Relaxed structures from a DFT study of F2 adsorbed on amorphous SiO2 with 4.1 Si-CH3 per nm²

They can include metastable forms and reference structures, such as a clean host or a free molecule. Learned potentials proposed many of the starting structures, and made any amorphous part.

A slab (C6F2H24O54Si29), relaxed in r2SCAN+rVV10 with the first 34 atoms held:
115
Lattice="12.0481 0 0 -0.1842 12.0409 0 0 0 28" pbc="T T F"
H 6.495 8.504 5
H 1.397 2.37 5.221
H 5.891 4.253 5.189
H 11.44 11.547 5.236
O 0.269 11.591 5.618
O 0.771 2.226 5.933
O 8.161 3.645 6.092
H 10.633 4.226 6.212
Si 6.606 3.958 6.436
Si 6.571 8.685 6.449
Si 0.771 0.764 6.654
O 7.192 10.182 6.744
H 2.94 4.14 6.884
Si 9.444 3.98 7.027
O 5.941 2.668 7.147
O 7.549 7.546 7.092
O 5.076 8.57 7.086
O 2.237 0.405 7.21
O 6.488 5.182 7.481
O 9.145 0.083 7.704
O 11.695 0.874 7.784
O 9.067 5.368 7.81
O 3.884 10.753 7.875
O 9.703 2.679 7.951
Si 7.654 6.183 7.968
Si 7.948 10.878 8
Si 3.326 0.06 8.346
Si 10.2 1.178 8.301
Si 4.285 9.267 8.312
O 8.806 9.659 8.647
O 2.967 8.441 8.835
O 6.863 11.426 9.101
O 5.329 9.28 9.562
O 2.308 11.819 9.685
Si 2.996 4.306 8.334
O 2.992 5.9 8.476
O 4.469 1.164 8.658
Si 5.355 2.518 8.665
O 4.364 3.743 8.985
O 1.774 3.633 9.167
O 7.333 6.454 9.528
Si 2.851 7.03 9.592
O 6.513 2.623 9.812
O 10.333 1.086 9.902
Si 9.225 9.486 10.203
O 1.421 6.818 10.333
O 10.704 10.051 10.438
O 11.707 3.272 10.584
O 4.148 7.027 10.58
Si 1.278 3.341 10.684
O 9.046 7.975 10.716
Si 7.104 11.454 10.711
O 9.015 3.14 10.823
Si 10.439 2.333 10.935
Si 4.983 8.396 10.915
Si 7.569 2.406 11.025
Si 7.708 7.088 10.964
Si 2.027 0.321 11.131
O 7.92 0.839 11.065
O 8.204 10.355 11.093
O 1.974 1.955 11.204
O 0.343 11.855 11.364
O 6.425 7.958 11.512
O 1.656 4.598 11.676
O 5.883 11.216 11.743
Si 1.17 6.158 11.8
O 3.97 9.247 11.847
Si 11.455 10.611 11.752
O 8.07 5.994 12.075
O 0.325 9.358 12.201
O 2.802 11.667 12.246
O 10.736 1.772 12.409
O 11.719 6.208 12.431
O 7.044 2.724 12.533
O 1.953 7.204 12.792
Si 3.384 10.305 12.93
O 10.407 11.197 12.862
H 10.39 4.307 13.172
H 8.909 3.444 13.293
Si 1.163 8.549 13.325
Si 5.995 11.187 13.404
Si 10.314 0.655 13.505
Si 8.571 5.841 13.629
H 7.11 9.072 13.703
H 8.317 10.346 13.71
O 8.752 0.973 13.845
C 9.471 4.236 13.754
O 6.203 0.669 13.925
Si 7.339 1.809 13.89
O 2.266 9.584 13.861
O 4.566 10.654 13.946
Si 11.333 6.64 13.996
O 9.74 6.945 14.012
C 7.316 10.088 14.044
F 2.683 1.814 14.122
F 1.921 2.949 14.44
O 0.068 8.031 14.392
H 6.3 5.435 14.465
H 6.742 7.134 14.603
C 7.112 6.115 14.727
H 0.337 0.635 14.806
H 9.731 3.955 14.773
H 11.962 4.365 14.813
C 11.33 0.809 15.027
H 7.289 10.094 15.136
C -0.058 5.385 15.192
H 0.984 5.643 15.4
H 11.235 1.8 15.474
C 7.108 2.747 15.454
H 6.088 3.134 15.485
H 7.793 3.567 15.636
H 11.021 0.069 15.769
H 7.354 5.977 15.782
H 11.454 5.412 16.143
H 7.205 2.029 16.272

A slab (C6F2H24O54Si29), relaxed in r2SCAN+rVV10 with the first 34 atoms held:
115
Lattice="12.0481 0 0 -0.1842 12.0409 0 0 0 28" pbc="T T F"
H 6.495 8.504 5
H 1.397 2.37 5.221
H 5.891 4.253 5.189
H 11.44 11.547 5.236
O 0.269 11.591 5.618
O 0.771 2.226 5.933
O 8.161 3.645 6.092
H 10.633 4.226 6.212
Si 6.606 3.958 6.436
Si 6.571 8.685 6.449
Si 0.771 0.764 6.654
O 7.192 10.182 6.744
H 2.94 4.14 6.884
Si 9.444 3.98 7.027
O 5.941 2.668 7.147
O 7.549 7.546 7.092
O 5.076 8.57 7.086
O 2.237 0.405 7.21
O 6.488 5.182 7.481
O 9.145 0.083 7.704
O 11.695 0.874 7.784
O 9.067 5.368 7.81
O 3.884 10.753 7.875
O 9.703 2.679 7.951
Si 7.654 6.183 7.968
Si 7.948 10.878 8
Si 3.326 0.06 8.346
Si 10.2 1.178 8.301
Si 4.285 9.267 8.312
O 8.806 9.659 8.647
O 2.967 8.441 8.835
O 6.863 11.426 9.101
O 5.329 9.28 9.562
O 2.308 11.819 9.685
Si 2.998 4.306 8.335
O 2.988 5.9 8.48
O 4.468 1.165 8.658
Si 5.356 2.518 8.666
O 4.367 3.745 8.985
O 1.781 3.629 9.171
O 7.331 6.454 9.527
Si 2.849 7.031 9.595
O 6.513 2.62 9.814
O 10.334 1.086 9.901
Si 9.224 9.485 10.203
O 1.422 6.817 10.34
O 10.703 10.047 10.44
O 11.709 3.274 10.58
O 4.147 7.029 10.582
Si 1.281 3.34 10.688
O 9.044 7.973 10.715
Si 7.105 11.454 10.711
O 9.016 3.141 10.818
Si 10.441 2.336 10.93
Si 4.982 8.398 10.916
Si 7.572 2.405 11.025
Si 7.705 7.088 10.963
Si 2.027 0.32 11.131
O 7.926 0.838 11.066
O 8.204 10.354 11.093
O 1.974 1.955 11.215
O 0.34 11.857 11.358
O 6.424 7.96 11.512
O 1.655 4.596 11.683
O 5.885 11.219 11.744
Si 1.171 6.158 11.809
O 3.97 9.249 11.848
Si 11.458 10.611 11.75
O 8.063 5.992 12.073
O 0.335 9.362 12.196
O 2.796 11.665 12.247
O 10.738 1.774 12.402
O 11.722 6.206 12.445
O 7.053 2.72 12.536
O 1.955 7.204 12.799
Si 3.385 10.308 12.932
O 10.413 11.197 12.864
H 10.397 4.32 13.173
H 8.915 3.457 13.283
Si 1.166 8.552 13.326
Si 6 11.185 13.405
Si 10.324 0.657 13.5
Si 8.57 5.848 13.626
H 7.12 9.069 13.69
H 8.322 10.346 13.713
C 9.476 4.245 13.751
O 6.22 0.664 13.931
O 8.768 0.978 13.858
Si 7.351 1.809 13.895
O 2.27 9.585 13.865
O 4.57 10.657 13.945
Si 11.323 6.653 14.005
O 9.731 6.964 13.998
C 7.32 10.082 14.04
O 0.064 8.044 14.39
H 6.302 5.435 14.47
H 6.741 7.135 14.608
C 7.114 6.116 14.729
H 0.357 0.579 14.8
H 9.73 3.96 14.769
H -0.066 4.396 14.852
C 11.364 0.836 15.006
H 7.288 10.079 15.132
C 11.945 5.414 15.235
H 11.342 1.87 15.358
C 7.115 2.754 15.453
H 6.086 3.118 15.49
H 0.909 5.707 15.522
H 7.782 3.591 15.619
H 11.012 0.187 15.809
H 7.362 5.977 15.783
H 11.337 5.416 16.143
H 7.238 2.048 16.279
F 10.152 2.8 17.005
F 9.51 3.817 17.731

A slab (C6F2H24O54Si29), relaxed in r2SCAN+rVV10 with the first 34 atoms held:
115
Lattice="12.0481 0 0 -0.1842 12.0409 0 0 0 28" pbc="T T F"
H 6.495 8.504 5
H 1.397 2.37 5.221
H 5.891 4.253 5.189
H 11.44 11.547 5.236
O 0.269 11.591 5.618
O 0.771 2.226 5.933
O 8.161 3.645 6.092
H 10.633 4.226 6.212
Si 6.606 3.958 6.436
Si 6.571 8.685 6.449
Si 0.771 0.764 6.654
O 7.192 10.182 6.744
H 2.94 4.14 6.884
Si 9.444 3.98 7.027
O 5.941 2.668 7.147
O 7.549 7.546 7.092
O 5.076 8.57 7.086
O 2.237 0.405 7.21
O 6.488 5.182 7.481
O 9.145 0.083 7.704
O 11.695 0.874 7.784
O 9.067 5.368 7.81
O 3.884 10.753 7.875
O 9.703 2.679 7.951
Si 7.654 6.183 7.968
Si 7.948 10.878 8
Si 3.326 0.06 8.346
Si 10.2 1.178 8.301
Si 4.285 9.267 8.312
O 8.806 9.659 8.647
O 2.967 8.441 8.835
O 6.863 11.426 9.101
O 5.329 9.28 9.562
O 2.308 11.819 9.685
Si 2.997 4.306 8.336
O 2.986 5.9 8.482
O 4.468 1.165 8.659
Si 5.356 2.518 8.666
O 4.367 3.746 8.984
O 1.78 3.629 9.172
O 7.33 6.455 9.527
Si 2.849 7.031 9.596
O 6.513 2.621 9.815
O 10.335 1.086 9.901
Si 9.225 9.485 10.203
O 1.422 6.818 10.345
O 10.705 10.045 10.436
O 11.71 3.273 10.583
O 4.147 7.029 10.583
Si 1.281 3.34 10.689
O 9.045 7.973 10.715
Si 7.106 11.454 10.711
O 9.017 3.14 10.819
Si 10.441 2.333 10.932
Si 4.982 8.398 10.916
Si 7.572 2.405 11.026
Si 7.705 7.089 10.963
Si 2.029 0.32 11.132
O 7.925 0.838 11.065
O 8.205 10.355 11.092
O 1.976 1.955 11.216
O 0.342 11.856 11.357
O 6.425 7.961 11.512
O 1.658 4.595 11.684
Si 11.46 10.609 11.747
O 5.886 11.218 11.744
Si 1.174 6.157 11.812
O 3.97 9.249 11.849
O 8.063 5.991 12.071
O 0.338 9.359 12.19
O 2.799 11.666 12.247
O 10.738 1.77 12.404
O 7.056 2.719 12.538
O 11.726 6.2 12.453
O 1.956 7.204 12.804
Si 3.387 10.31 12.932
O 10.415 11.192 12.86
H 10.403 4.32 13.17
H 8.919 3.458 13.268
Si 1.167 8.555 13.324
Si 6.001 11.186 13.406
Si 10.327 0.651 13.503
Si 8.57 5.844 13.623
C 9.479 4.243 13.743
H 7.115 9.068 13.698
H 8.321 10.342 13.71
O 6.219 0.666 13.931
O 8.768 0.969 13.852
Si 7.356 1.806 13.895
O 2.27 9.588 13.864
O 4.571 10.657 13.946
Si 11.319 6.661 14.004
O 9.727 6.965 13.995
C 7.321 10.082 14.042
O 0.061 8.05 14.387
H 6.303 5.426 14.462
H 6.741 7.125 14.613
C 7.114 6.105 14.728
H 0.369 0.658 14.769
H 9.727 3.951 14.761
H 11.893 4.405 14.943
C 11.363 0.817 15.009
H 7.293 10.086 15.135
C 11.933 5.444 15.263
H 11.26 1.808 15.454
C 7.132 2.744 15.461
H 6.121 3.155 15.489
H 0.922 5.69 15.5
H 7.837 3.545 15.653
H 11.079 0.077 15.76
H 7.361 5.958 15.781
H 11.359 5.555 16.188
H 7.209 2.019 16.275
F 10.515 3.621 17.119
F 9.797 2.619 17.798

A slab (C6F2H24O54Si29), relaxed in r2SCAN+rVV10 with the first 34 atoms held:
115
Lattice="12.0481 0 0 -0.1842 12.0409 0 0 0 28" pbc="T T F"
H 6.495 8.504 5
H 1.397 2.37 5.221
H 5.891 4.253 5.189
H 11.44 11.547 5.236
O 0.269 11.591 5.618
O 0.771 2.226 5.933
O 8.161 3.645 6.092
H 10.633 4.226 6.212
Si 6.606 3.958 6.436
Si 6.571 8.685 6.449
Si 0.771 0.764 6.654
O 7.192 10.182 6.744
H 2.94 4.14 6.884
Si 9.444 3.98 7.027
O 5.941 2.668 7.147
O 7.549 7.546 7.092
O 5.076 8.57 7.086
O 2.237 0.405 7.21
O 6.488 5.182 7.481
O 9.145 0.083 7.704
O 11.695 0.874 7.784
O 9.067 5.368 7.81
O 3.884 10.753 7.875
O 9.703 2.679 7.951
Si 7.654 6.183 7.968
Si 7.948 10.878 8
Si 3.326 0.06 8.346
Si 10.2 1.178 8.301
Si 4.285 9.267 8.312
O 8.806 9.659 8.647
O 2.967 8.441 8.835
O 6.863 11.426 9.101
O 5.329 9.28 9.562
O 2.308 11.819 9.685
Si 2.996 4.305 8.335
O 2.993 5.899 8.485
O 4.469 1.165 8.657
Si 5.356 2.517 8.665
O 4.364 3.743 8.988
O 1.775 3.631 9.166
O 7.336 6.452 9.531
Si 2.847 7.033 9.596
O 6.516 2.625 9.807
O 10.339 1.088 9.901
Si 9.232 9.492 10.201
O 1.416 6.821 10.336
O 10.71 10.056 10.438
O 11.708 3.274 10.583
O 4.145 7.032 10.587
Si 1.278 3.34 10.684
O 9.052 7.977 10.711
Si 7.108 11.453 10.713
O 9.019 3.146 10.814
Si 10.44 2.335 10.934
Si 4.979 8.405 10.919
O 7.934 0.838 11.047
Si 7.576 2.402 11.017
Si 7.706 7.107 10.957
Si 2.033 0.324 11.133
O 8.208 10.353 11.091
O 1.979 1.959 11.207
O 0.347 11.861 11.367
O 6.424 7.964 11.51
O 1.655 4.6 11.673
Si 1.172 6.16 11.805
O 3.968 9.256 11.846
Si 11.455 10.621 11.756
O 5.898 11.216 11.755
H 4.453 4.303 11.886
O 8.065 6.018 12.085
O 0.319 9.362 12.208
O 2.808 11.674 12.244
O 10.727 1.782 12.411
O 7.051 2.72 12.517
O 11.732 6.194 12.463
O 1.958 7.213 12.787
C 4.692 4.738 12.857
H 5.716 5.108 12.859
Si 3.394 10.32 12.934
O 10.403 11.207 12.859
H 3.999 5.545 13.094
H 8.872 3.485 13.285
H 10.412 4.252 13.299
Si 1.173 8.563 13.326
Si 6.008 11.19 13.422
Si 10.296 0.663 13.507
Si 8.644 5.866 13.591
H 8.304 10.258 13.658
O 8.736 0.981 13.835
F 4.573 3.75 13.833
C 9.444 4.239 13.797
O 6.204 0.674 13.935
Si 7.322 1.83 13.898
H 7.037 9.051 13.893
O 2.273 9.597 13.859
O 4.575 10.656 13.95
Si 11.357 6.654 14.024
O 9.762 6.98 13.988
C 7.318 10.089 14.084
O 0.093 8.041 14.405
F 7.414 6.1 14.568
H 0.327 0.723 14.798
H 9.587 3.963 14.839
H 11.951 4.388 14.902
C 11.313 0.83 15.027
H 7.029 3.901 15.238
H 7.373 10.224 15.167
C 11.944 5.414 15.264
C 7.142 2.836 15.427
H 11.164 1.803 15.499
H 0.919 5.68 15.54
H 11.051 0.058 15.754
H 6.235 2.499 15.93
H 7.982 2.686 16.107
H 11.344 5.453 16.175

A slab (C6F2H24O54Si29), relaxed in r2SCAN+rVV10 with the first 34 atoms held:
115
Lattice="12.0481 0 0 -0.1842 12.0409 0 0 0 28" pbc="T T F"
H 6.495 8.504 5
H 1.397 2.37 5.221
H 5.891 4.253 5.189
H 11.44 11.547 5.236
O 0.269 11.591 5.618
O 0.771 2.226 5.933
O 8.161 3.645 6.092
H 10.633 4.226 6.212
Si 6.606 3.958 6.436
Si 6.571 8.685 6.449
Si 0.771 0.764 6.654
O 7.192 10.182 6.744
H 2.94 4.14 6.884
Si 9.444 3.98 7.027
O 5.941 2.668 7.147
O 7.549 7.546 7.092
O 5.076 8.57 7.086
O 2.237 0.405 7.21
O 6.488 5.182 7.481
O 9.145 0.083 7.704
O 11.695 0.874 7.784
O 9.067 5.368 7.81
O 3.884 10.753 7.875
O 9.703 2.679 7.951
Si 7.654 6.183 7.968
Si 7.948 10.878 8
Si 3.326 0.06 8.346
Si 10.2 1.178 8.301
Si 4.285 9.267 8.312
O 8.806 9.659 8.647
O 2.967 8.441 8.835
O 6.863 11.426 9.101
O 5.329 9.28 9.562
O 2.308 11.819 9.685
Si 3.005 4.311 8.335
O 3.002 5.904 8.483
O 4.468 1.165 8.66
Si 5.355 2.517 8.66
O 4.373 3.746 8.985
O 1.79 3.636 9.174
O 7.334 6.45 9.529
Si 2.849 7.033 9.599
O 6.529 2.619 9.788
O 10.351 1.09 9.899
Si 9.212 9.48 10.207
O 1.42 6.809 10.339
O 10.688 10.05 10.445
O 11.722 3.282 10.576
O 4.14 7.041 10.595
Si 1.291 3.347 10.689
O 9.045 7.968 10.717
Si 7.109 11.465 10.713
O 9.036 3.154 10.793
Si 10.457 2.343 10.922
Si 4.991 8.399 10.922
O 7.964 0.843 11.029
Si 7.597 2.408 10.982
Si 7.71 7.075 10.971
Si 2.018 0.323 11.125
O 8.182 10.342 11.097
O 1.978 1.957 11.217
O 0.329 11.866 11.344
O 6.431 7.955 11.512
O 1.662 4.596 11.693
Si 11.454 10.616 11.747
Si 1.169 6.158 11.812
O 5.896 11.296 11.772
O 4.009 9.27 11.869
O 8.067 5.979 12.078
O 0.342 9.377 12.191
O 2.779 11.666 12.246
O 10.745 1.783 12.398
O 11.72 6.199 12.447
O 7.067 2.715 12.488
O 1.95 7.212 12.795
Si 3.384 10.319 12.939
O 10.415 11.205 12.864
H 8.947 3.454 13.218
H 10.444 4.285 13.287
Si 1.16 8.556 13.325
Si 5.988 11.238 13.435
Si 10.328 0.666 13.495
Si 8.561 5.811 13.639
H 8.289 10.337 13.714
O 8.759 0.976 13.823
Si 7.369 1.816 13.82
C 9.471 4.212 13.771
H 7.048 9.096 13.754
F 4.575 3.38 13.883
O 2.273 9.582 13.865
O 6.221 0.718 13.996
H 3.58 1.623 13.977
H 2.575 3.108 13.975
Si 11.313 6.649 14.005
O 9.718 6.939 14.007
O 4.544 10.73 13.957
C 7.288 10.112 14.07
C 3.489 2.643 14.348
O 0.047 8.049 14.377
H 6.335 5.274 14.483
C 7.102 6.005 14.746
H 6.666 7.002 14.653
H 0.353 0.723 14.782
H 9.606 3.888 14.802
H 11.949 4.396 14.893
C 11.341 0.845 15.015
F 7.323 2.767 15.073
C 11.957 5.426 15.241
H 7.281 10.14 15.162
H 3.508 2.651 15.439
H 11.2 1.826 15.472
H 0.94 5.699 15.477
H 11.075 0.085 15.752
H 7.375 5.849 15.791
H 11.388 5.475 16.172

A slab (C6F2H24O54Si29), relaxed in r2SCAN+rVV10 with the first 34 atoms held:
115
Lattice="12.0481 0 0 -0.1842 12.0409 0 0 0 28" pbc="T T F"
H 6.495 8.504 5
H 1.397 2.37 5.221
H 5.891 4.253 5.189
H 11.44 11.547 5.236
O 0.269 11.591 5.618
O 0.771 2.226 5.933
O 8.161 3.645 6.092
H 10.633 4.226 6.212
Si 6.606 3.958 6.436
Si 6.571 8.685 6.449
Si 0.771 0.764 6.654
O 7.192 10.182 6.744
H 2.94 4.14 6.884
Si 9.444 3.98 7.027
O 5.941 2.668 7.147
O 7.549 7.546 7.092
O 5.076 8.57 7.086
O 2.237 0.405 7.21
O 6.488 5.182 7.481
O 9.145 0.083 7.704
O 11.695 0.874 7.784
O 9.067 5.368 7.81
O 3.884 10.753 7.875
O 9.703 2.679 7.951
Si 7.654 6.183 7.968
Si 7.948 10.878 8
Si 3.326 0.06 8.346
Si 10.2 1.178 8.301
Si 4.285 9.267 8.312
O 8.806 9.659 8.647
O 2.967 8.441 8.835
O 6.863 11.426 9.101
O 5.329 9.28 9.562
O 2.308 11.819 9.685
Si 2.999 4.306 8.334
O 3.002 5.901 8.478
O 4.47 1.163 8.658
Si 5.356 2.516 8.665
O 4.366 3.741 8.986
O 1.777 3.635 9.166
O 7.332 6.453 9.53
Si 2.846 7.03 9.592
O 6.519 2.62 9.804
O 10.338 1.087 9.901
Si 9.229 9.488 10.203
O 1.412 6.808 10.322
O 10.708 10.047 10.444
O 11.711 3.276 10.585
O 4.138 7.034 10.59
Si 1.283 3.344 10.685
O 9.044 7.975 10.716
Si 7.108 11.454 10.712
O 9.019 3.143 10.818
Si 10.444 2.335 10.932
Si 4.975 8.404 10.917
Si 7.574 2.405 11.018
Si 7.697 7.103 10.959
Si 2.028 0.324 11.131
O 7.929 0.838 11.06
O 8.208 10.354 11.091
O 1.976 1.958 11.208
O 0.342 11.86 11.364
O 6.418 7.965 11.513
O 1.666 4.6 11.676
Si 1.174 6.161 11.799
O 3.97 9.26 11.848
Si 11.456 10.616 11.76
O 5.895 11.215 11.752
O 8.05 6.009 12.084
O 0.327 9.368 12.215
O 2.804 11.678 12.245
O 10.734 1.777 12.408
O 7.047 2.726 12.521
O 11.732 6.191 12.455
O 1.956 7.223 12.767
Si 3.387 10.321 12.932
O 10.402 11.206 12.862
H 10.434 4.268 13.208
H 8.92 3.448 13.264
Si 1.176 8.557 13.336
Si 6.006 11.185 13.415
Si 10.31 0.663 13.509
Si 8.647 5.834 13.577
C 9.488 4.222 13.747
H 8.306 10.268 13.678
H 7.052 9.043 13.849
O 6.216 0.668 13.931
O 8.752 0.996 13.855
Si 7.333 1.826 13.891
H 4.307 6.714 13.946
O 2.274 9.598 13.864
O 4.572 10.661 13.949
Si 11.356 6.645 14.018
O 9.754 6.956 13.985
C 7.313 10.079 14.077
O 0.077 8.04 14.397
F 7.425 6.021 14.576
H 0.348 0.711 14.784
H 9.693 3.948 14.779
H 11.976 4.385 14.882
C 11.337 0.825 15.023
C 4.327 7.07 14.977
H 4.663 8.107 15.016
C 11.961 5.409 15.25
H 7.344 10.184 15.165
C 7.06 2.816 15.414
H 6.004 3.097 15.432
H 11.197 1.798 15.498
H 7.644 3.723 15.526
H 0.935 5.694 15.512
F 3.03 7.012 15.491
H 4.97 6.434 15.585
H 11.077 0.053 15.75
H 11.369 5.439 16.167
H 7.24 2.174 16.279
